Relaxed surfaces of Pd13Hg3 (I4/mmm)

Miller indices refer to the conventional cell with roughly a = 5.6 Å, c = 15.9 Å. A slab's termination, or an adsorbate's site, needn't be the most stable one. Unless it was free, the lattice is the bulk crystal's, which may come from another functional.

A (102) slab (12 Hg and 52 Pd atoms), relaxed in r2SCAN:
64
Lattice="5.6212 0 0 0 19.5663 0 0 0 21.2384" pbc="T T F"
Hg 2.811 1.626 7.001
Hg 2.811 6.537 7.015
Hg 2.811 16.292 6.971
Pd 0 1.611 7.212
Pd 1.388 4.07 7.186
Pd 4.234 4.07 7.186
Pd 0 6.562 7.233
Pd 1.411 8.995 7.216
Pd 4.21 8.995 7.216
Pd 0 11.418 7.228
Pd 1.414 13.8 7.187
Pd 4.207 13.8 7.187
Pd 0 16.273 7.161
Pd 1.379 18.742 7.213
Pd 4.242 18.742 7.213
Pd 2.811 11.401 7.256
Pd 2.811 0.02 9.438
Pd 2.811 4.889 9.44
Pd 2.811 14.711 9.433
Pd 1.398 17.142 9.43
Pd 4.223 17.142 9.43
Pd 1.4 2.407 9.463
Pd 4.222 2.407 9.463
Hg 0 4.886 9.489
Pd 1.431 7.341 9.504
Pd 4.191 7.341 9.504
Hg 0 9.783 9.503
Pd 2.811 9.785 9.511
Pd 1.422 12.224 9.504
Pd 4.2 12.224 9.504
Hg 0 14.664 9.451
Pd 0 19.559 9.489
Pd 1.38 0.827 11.734
Pd 4.241 0.827 11.734
Hg 2.811 3.282 11.749
Pd 2.811 8.175 11.75
Pd 1.389 15.51 11.735
Pd 4.232 15.51 11.735
Pd 0 17.95 11.727
Hg 2.811 17.951 11.736
Pd 0 3.279 11.799
Pd 1.411 5.761 11.776
Pd 4.21 5.761 11.776
Pd 0 8.148 11.8
Pd 1.412 10.592 11.808
Pd 4.209 10.592 11.808
Pd 0 13.024 11.805
Hg 2.811 13.07 11.787
Pd 2.811 1.607 14.005
Pd 2.811 6.557 14.026
Pd 1.432 8.992 14.026
Pd 4.189 8.992 14.026
Pd 0 16.333 13.982
Pd 2.811 16.316 14.011
Pd 1.4 18.739 14.023
Pd 4.221 18.739 14.023
Pd 1.423 4.098 14.052
Pd 4.198 4.098 14.052
Pd 2.811 11.462 14.077
Pd 1.397 13.935 14.051
Pd 4.224 13.935 14.051
Hg 0 1.631 14.224
Hg 0 6.543 14.238
Hg 0 11.442 14.267

A (102) slab with H added as an adsorbate (1 H, 12 Hg and 52 Pd atoms), relaxed in r2SCAN with the first 32 atoms held:
65
Lattice="5.6212 0 0 0 19.5663 0 0 0 21.2384" pbc="T T F"
Hg 2.811 16.292 5.721
Hg 2.811 1.626 5.751
Hg 2.811 6.537 5.765
Pd 1.388 4.07 5.936
Pd 4.234 4.07 5.936
Pd 1.414 13.8 5.937
Pd 4.207 13.8 5.937
Pd 0 16.273 5.911
Pd 0 1.611 5.962
Pd 0 6.562 5.983
Pd 1.411 8.995 5.966
Pd 4.21 8.995 5.966
Pd 0 11.418 5.978
Pd 2.811 11.401 6.006
Pd 1.379 18.742 5.963
Pd 4.242 18.742 5.963
Pd 2.811 0.02 8.188
Pd 1.4 2.407 8.213
Pd 4.222 2.407 8.213
Hg 0 4.886 8.239
Pd 2.811 4.889 8.19
Hg 0 14.664 8.201
Pd 2.811 14.711 8.183
Pd 1.398 17.142 8.18
Pd 4.223 17.142 8.18
Pd 0 19.559 8.239
Pd 1.431 7.341 8.254
Pd 4.191 7.341 8.254
Hg 0 9.783 8.253
Pd 2.811 9.785 8.261
Pd 1.422 12.224 8.254
Pd 4.2 12.224 8.254
Pd 1.383 0.837 10.493
Pd 4.238 0.837 10.493
Pd 0 3.288 10.545
Hg 2.811 3.296 10.5
Pd 1.41 5.776 10.521
Pd 4.211 5.776 10.521
Pd 2.811 8.19 10.501
Hg 2.811 13.079 10.534
Pd 1.389 15.521 10.482
Pd 4.232 15.521 10.482
Pd 0 17.961 10.486
Hg 2.811 17.962 10.492
Pd 0 8.161 10.554
Pd 1.412 10.603 10.555
Pd 4.209 10.603 10.555
Pd 0 13.036 10.553
Pd 0 16.337 12.732
Pd 2.811 1.677 12.795
Pd 1.418 4.143 12.798
Pd 4.204 4.143 12.798
Pd 2.811 6.58 12.771
Pd 1.431 9.015 12.781
Pd 4.19 9.015 12.781
Pd 2.811 11.471 12.825
Pd 1.399 13.941 12.799
Pd 4.222 13.941 12.799
Pd 2.811 16.311 12.76
Pd 1.384 18.742 12.8
Pd 4.237 18.742 12.8
Hg 0 1.669 12.956
Hg 0 6.578 12.998
Hg 0 11.462 13.012
H 2.811 0.006 13.482

A (102) slab with H added as an adsorbate (1 H, 12 Hg and 52 Pd atoms), relaxed in r2SCAN with the first 32 atoms held:
65
Lattice="5.6212 0 0 0 19.5663 0 0 0 21.2384" pbc="T T F"
Hg 2.811 16.292 5.721
Hg 2.811 1.626 5.751
Hg 2.811 6.537 5.765
Pd 1.388 4.07 5.936
Pd 4.234 4.07 5.936
Pd 1.414 13.8 5.937
Pd 4.207 13.8 5.937
Pd 0 16.273 5.911
Pd 0 1.611 5.962
Pd 0 6.562 5.983
Pd 1.411 8.995 5.966
Pd 4.21 8.995 5.966
Pd 0 11.418 5.978
Pd 2.811 11.401 6.006
Pd 1.379 18.742 5.963
Pd 4.242 18.742 5.963
Pd 2.811 0.02 8.188
Pd 1.4 2.407 8.213
Pd 4.222 2.407 8.213
Hg 0 4.886 8.239
Pd 2.811 4.889 8.19
Hg 0 14.664 8.201
Pd 2.811 14.711 8.183
Pd 1.398 17.142 8.18
Pd 4.223 17.142 8.18
Pd 0 19.559 8.239
Pd 1.431 7.341 8.254
Pd 4.191 7.341 8.254
Hg 0 9.783 8.253
Pd 2.811 9.785 8.261
Pd 1.422 12.224 8.254
Pd 4.2 12.224 8.254
Pd 1.381 0.836 10.484
Pd 4.24 0.836 10.484
Pd 0 3.288 10.546
Hg 2.811 3.295 10.497
Pd 1.41 5.772 10.523
Pd 4.211 5.772 10.523
Pd 2.811 8.186 10.5
Hg 2.811 13.077 10.537
Pd 1.391 15.519 10.486
Pd 4.23 15.519 10.486
Pd 0 17.962 10.493
Hg 2.811 17.963 10.492
Pd 0 8.156 10.552
Pd 1.411 10.599 10.554
Pd 4.21 10.599 10.554
Pd 0 13.037 10.554
Pd 2.811 1.643 12.749
Pd 2.811 16.308 12.749
Pd 1.423 4.126 12.802
Pd 4.199 4.126 12.802
Pd 2.811 6.571 12.773
Pd 1.429 9.002 12.78
Pd 4.192 9.002 12.78
Pd 2.811 11.453 12.823
Pd 1.402 13.93 12.807
Pd 4.219 13.93 12.807
Pd 0 16.307 12.776
Pd 1.425 18.775 12.816
Pd 4.196 18.775 12.816
Hg 0 1.665 12.967
Hg 0 6.559 12.996
Hg 0 11.454 13.009
H 0 17.906 13.495

A (102) slab with H added as an adsorbate (1 H, 12 Hg and 52 Pd atoms), relaxed in r2SCAN with the first 32 atoms held:
65
Lattice="5.6212 0 0 0 19.5663 0 0 0 21.2384" pbc="T T F"
Hg 2.811 16.292 5.721
Hg 2.811 1.626 5.751
Hg 2.811 6.537 5.765
Pd 1.388 4.07 5.936
Pd 4.234 4.07 5.936
Pd 1.414 13.8 5.937
Pd 4.207 13.8 5.937
Pd 0 16.273 5.911
Pd 0 1.611 5.962
Pd 0 6.562 5.983
Pd 1.411 8.995 5.966
Pd 4.21 8.995 5.966
Pd 0 11.418 5.978
Pd 2.811 11.401 6.006
Pd 1.379 18.742 5.963
Pd 4.242 18.742 5.963
Pd 2.811 0.02 8.188
Pd 1.4 2.407 8.213
Pd 4.222 2.407 8.213
Hg 0 4.886 8.239
Pd 2.811 4.889 8.19
Hg 0 14.664 8.201
Pd 2.811 14.711 8.183
Pd 1.398 17.142 8.18
Pd 4.223 17.142 8.18
Pd 0 19.559 8.239
Pd 1.431 7.341 8.254
Pd 4.191 7.341 8.254
Hg 0 9.783 8.253
Pd 2.811 9.785 8.261
Pd 1.422 12.224 8.254
Pd 4.2 12.224 8.254
Pd 1.38 0.836 10.483
Pd 4.241 0.836 10.483
Pd 0 3.284 10.546
Hg 2.811 3.292 10.498
Pd 1.41 5.766 10.524
Pd 4.211 5.766 10.524
Pd 2.811 8.182 10.5
Pd 1.391 15.515 10.487
Pd 4.23 15.515 10.487
Pd 0 17.952 10.479
Hg 2.811 17.962 10.48
Pd 0 8.152 10.551
Pd 1.412 10.596 10.552
Pd 4.209 10.596 10.552
Pd 0 13.039 10.565
Hg 2.811 13.075 10.552
Pd 0 16.347 12.739
Pd 2.811 1.624 12.754
Pd 1.423 4.108 12.804
Pd 4.198 4.108 12.804
Pd 2.811 6.564 12.771
Pd 1.425 8.99 12.776
Pd 4.196 8.99 12.776
Pd 2.811 16.353 12.756
Pd 1.4 18.761 12.77
Pd 4.221 18.761 12.77
Pd 2.811 11.443 12.867
Pd 1.386 13.971 12.858
Pd 4.236 13.971 12.858
Hg 0 1.648 12.976
Hg 0 6.541 12.994
Hg 0 11.45 12.996
H 2.811 13.103 13.535

A (102) slab with H added as an adsorbate (1 H, 12 Hg and 52 Pd atoms), relaxed in r2SCAN with the first 32 atoms held:
65
Lattice="5.6212 0 0 0 19.5663 0 0 0 21.2384" pbc="T T F"
Hg 2.811 16.292 5.721
Hg 2.811 1.626 5.751
Hg 2.811 6.537 5.765
Pd 1.388 4.07 5.936
Pd 4.234 4.07 5.936
Pd 1.414 13.8 5.937
Pd 4.207 13.8 5.937
Pd 0 16.273 5.911
Pd 0 1.611 5.962
Pd 0 6.562 5.983
Pd 1.411 8.995 5.966
Pd 4.21 8.995 5.966
Pd 0 11.418 5.978
Pd 2.811 11.401 6.006
Pd 1.379 18.742 5.963
Pd 4.242 18.742 5.963
Pd 2.811 0.02 8.188
Pd 1.4 2.407 8.213
Pd 4.222 2.407 8.213
Hg 0 4.886 8.239
Pd 2.811 4.889 8.19
Hg 0 14.664 8.201
Pd 2.811 14.711 8.183
Pd 1.398 17.142 8.18
Pd 4.223 17.142 8.18
Pd 0 19.559 8.239
Pd 1.431 7.341 8.254
Pd 4.191 7.341 8.254
Hg 0 9.783 8.253
Pd 2.811 9.785 8.261
Pd 1.422 12.224 8.254
Pd 4.2 12.224 8.254
Pd 1.379 0.829 10.483
Pd 4.242 0.829 10.483
Pd 0 3.281 10.544
Hg 2.811 3.288 10.495
Pd 1.41 5.764 10.522
Pd 4.211 5.764 10.522
Pd 0 8.148 10.549
Pd 2.811 8.176 10.499
Hg 2.811 13.068 10.534
Pd 1.39 15.511 10.496
Pd 4.231 15.511 10.496
Pd 0 17.95 10.485
Hg 2.811 17.954 10.483
Pd 1.411 10.591 10.554
Pd 4.21 10.591 10.554
Pd 0 13.034 10.561
Pd 2.811 1.631 12.749
Pd 1.422 4.108 12.8
Pd 4.199 4.108 12.8
Pd 2.811 6.557 12.771
Pd 1.429 8.982 12.778
Pd 4.193 8.982 12.778
Pd 2.811 11.439 12.814
Pd 1.429 13.914 12.831
Pd 4.192 13.914 12.831
Pd 2.811 16.346 12.764
Pd 0 16.377 12.762
Pd 1.405 18.764 12.773
Pd 4.216 18.764 12.773
Hg 0 1.646 12.972
Hg 0 6.541 12.993
Hg 0 11.429 13.002
H 0 14.774 13.508

A (102) slab with O added as an adsorbate (12 Hg, 1 O and 52 Pd atoms), relaxed in r2SCAN with the first 32 atoms held:
65
Lattice="5.6212 0 0 0 19.5663 0 0 0 21.2384" pbc="T T F"
Hg 2.811 16.292 5.721
Hg 2.811 1.626 5.751
Hg 2.811 6.537 5.765
Pd 1.388 4.07 5.936
Pd 4.234 4.07 5.936
Pd 1.414 13.8 5.937
Pd 4.207 13.8 5.937
Pd 0 16.273 5.911
Pd 0 1.611 5.962
Pd 0 6.562 5.983
Pd 1.411 8.995 5.966
Pd 4.21 8.995 5.966
Pd 0 11.418 5.978
Pd 2.811 11.401 6.006
Pd 1.379 18.742 5.963
Pd 4.242 18.742 5.963
Pd 2.811 0.02 8.188
Pd 1.4 2.407 8.213
Pd 4.222 2.407 8.213
Hg 0 4.886 8.239
Pd 2.811 4.889 8.19
Hg 0 14.664 8.201
Pd 2.811 14.711 8.183
Pd 1.398 17.142 8.18
Pd 4.223 17.142 8.18
Pd 0 19.559 8.239
Pd 1.431 7.341 8.254
Pd 4.191 7.341 8.254
Hg 0 9.783 8.253
Pd 2.811 9.785 8.261
Pd 1.422 12.224 8.254
Pd 4.2 12.224 8.254
Pd 1.393 0.832 10.487
Pd 4.261 0.821 10.507
Pd 0.004 3.287 10.546
Hg 2.816 3.295 10.492
Pd 1.412 5.772 10.52
Pd 4.214 5.772 10.522
Pd 2.812 8.182 10.498
Pd 0.006 13.035 10.55
Hg 2.812 13.071 10.529
Pd 1.393 15.526 10.536
Pd 4.23 15.518 10.492
Hg 2.813 17.95 10.486
Pd 0.007 17.954 10.473
Pd 0.002 8.154 10.551
Pd 1.411 10.595 10.555
Pd 4.211 10.596 10.552
Pd 2.829 1.669 12.742
Pd 1.433 4.136 12.801
Pd 4.208 4.133 12.802
Pd 2.814 6.567 12.771
Pd 1.434 8.987 12.781
Pd 4.192 8.985 12.777
Pd 2.807 11.431 12.821
Pd 1.395 13.888 12.797
Pd 4.221 13.866 12.798
Pd 0.057 16.299 12.797
Pd 2.772 16.256 12.817
Pd 1.415 18.784 12.761
Pd 4.219 18.835 12.792
Hg 0.029 1.692 12.97
Hg 0.005 6.556 12.999
Hg 0 11.416 13.017
O 4.236 17.144 13.847

A (102) slab with O added as an adsorbate (12 Hg, 1 O and 52 Pd atoms), relaxed in r2SCAN with the first 32 atoms held:
65
Lattice="5.6212 0 0 0 19.5663 0 0 0 21.2384" pbc="T T F"
Hg 2.811 16.292 5.721
Hg 2.811 1.626 5.751
Hg 2.811 6.537 5.765
Pd 1.388 4.07 5.936
Pd 4.234 4.07 5.936
Pd 1.414 13.8 5.937
Pd 4.207 13.8 5.937
Pd 0 16.273 5.911
Pd 0 1.611 5.962
Pd 0 6.562 5.983
Pd 1.411 8.995 5.966
Pd 4.21 8.995 5.966
Pd 0 11.418 5.978
Pd 2.811 11.401 6.006
Pd 1.379 18.742 5.963
Pd 4.242 18.742 5.963
Pd 2.811 0.02 8.188
Pd 1.4 2.407 8.213
Pd 4.222 2.407 8.213
Hg 0 4.886 8.239
Pd 2.811 4.889 8.19
Hg 0 14.664 8.201
Pd 2.811 14.711 8.183
Pd 1.398 17.142 8.18
Pd 4.223 17.142 8.18
Pd 0 19.559 8.239
Pd 1.431 7.341 8.254
Pd 4.191 7.341 8.254
Hg 0 9.783 8.253
Pd 2.811 9.785 8.261
Pd 1.422 12.224 8.254
Pd 4.2 12.224 8.254
Pd 1.377 0.843 10.475
Pd 4.239 0.84 10.476
Hg 2.808 3.297 10.496
Pd 5.619 3.29 10.546
Pd 1.407 5.768 10.523
Pd 4.21 5.767 10.523
Pd 0 8.149 10.548
Pd 2.81 8.172 10.498
Pd 1.414 10.587 10.547
Hg 2.826 13.073 10.53
Pd 1.388 15.516 10.494
Pd 4.226 15.53 10.518
Hg 2.804 17.953 10.484
Pd 5.616 17.956 10.485
Pd 4.212 10.586 10.552
Pd 0.025 13.022 10.564
Pd 2.805 1.647 12.748
Pd 1.419 4.121 12.804
Pd 4.193 4.118 12.804
Pd 2.807 6.553 12.774
Pd 1.428 8.97 12.776
Pd 4.184 8.968 12.779
Pd 2.795 11.423 12.796
Pd 4.255 13.905 12.792
Pd 5.557 16.408 12.795
Pd 1.393 18.817 12.754
Pd 4.212 18.793 12.75
Pd 1.437 13.83 12.877
Pd 2.862 16.386 12.859
Hg 5.613 1.677 12.979
Hg 5.618 6.542 13.003
Hg 5.602 11.392 13.001
O 1.34 15.553 13.859

A (102) slab with O added as an adsorbate (12 Hg, 1 O and 52 Pd atoms), relaxed in r2SCAN with the first 32 atoms held:
65
Lattice="5.6212 0 0 0 19.5663 0 0 0 21.2384" pbc="T T F"
Hg 2.811 16.292 5.721
Hg 2.811 1.626 5.751
Hg 2.811 6.537 5.765
Pd 1.388 4.07 5.936
Pd 4.234 4.07 5.936
Pd 1.414 13.8 5.937
Pd 4.207 13.8 5.937
Pd 0 16.273 5.911
Pd 0 1.611 5.962
Pd 0 6.562 5.983
Pd 1.411 8.995 5.966
Pd 4.21 8.995 5.966
Pd 0 11.418 5.978
Pd 2.811 11.401 6.006
Pd 1.379 18.742 5.963
Pd 4.242 18.742 5.963
Pd 2.811 0.02 8.188
Pd 1.4 2.407 8.213
Pd 4.222 2.407 8.213
Hg 0 4.886 8.239
Pd 2.811 4.889 8.19
Hg 0 14.664 8.201
Pd 2.811 14.711 8.183
Pd 1.398 17.142 8.18
Pd 4.223 17.142 8.18
Pd 0 19.559 8.239
Pd 1.431 7.341 8.254
Pd 4.191 7.341 8.254
Hg 0 9.783 8.253
Pd 2.811 9.785 8.261
Pd 1.422 12.224 8.254
Pd 4.2 12.224 8.254
Pd 1.379 0.827 10.504
Pd 4.242 0.827 10.504
Pd 0 3.29 10.545
Hg 2.811 3.297 10.493
Pd 1.411 5.776 10.522
Pd 4.21 5.776 10.522
Pd 2.811 8.186 10.499
Hg 2.811 13.073 10.528
Pd 1.4 15.522 10.497
Pd 4.221 15.522 10.497
Pd 0 17.959 10.501
Hg 2.811 17.956 10.482
Pd 0 8.156 10.554
Pd 1.412 10.598 10.555
Pd 4.21 10.598 10.555
Pd 0 13.029 10.552
Pd 0 16.297 12.736
Pd 2.811 1.675 12.751
Pd 1.424 4.145 12.802
Pd 4.198 4.145 12.802
Pd 2.811 6.579 12.774
Pd 1.431 9.003 12.782
Pd 4.19 9.003 12.782
Pd 2.811 11.451 12.823
Pd 1.401 13.91 12.795
Pd 4.22 13.91 12.795
Pd 1.356 18.788 12.828
Pd 4.265 18.788 12.828
Pd 2.811 16.251 12.862
Hg 0 1.708 12.962
Hg 0 6.568 13
Hg 0 11.439 13.017
O 2.811 17.948 13.904
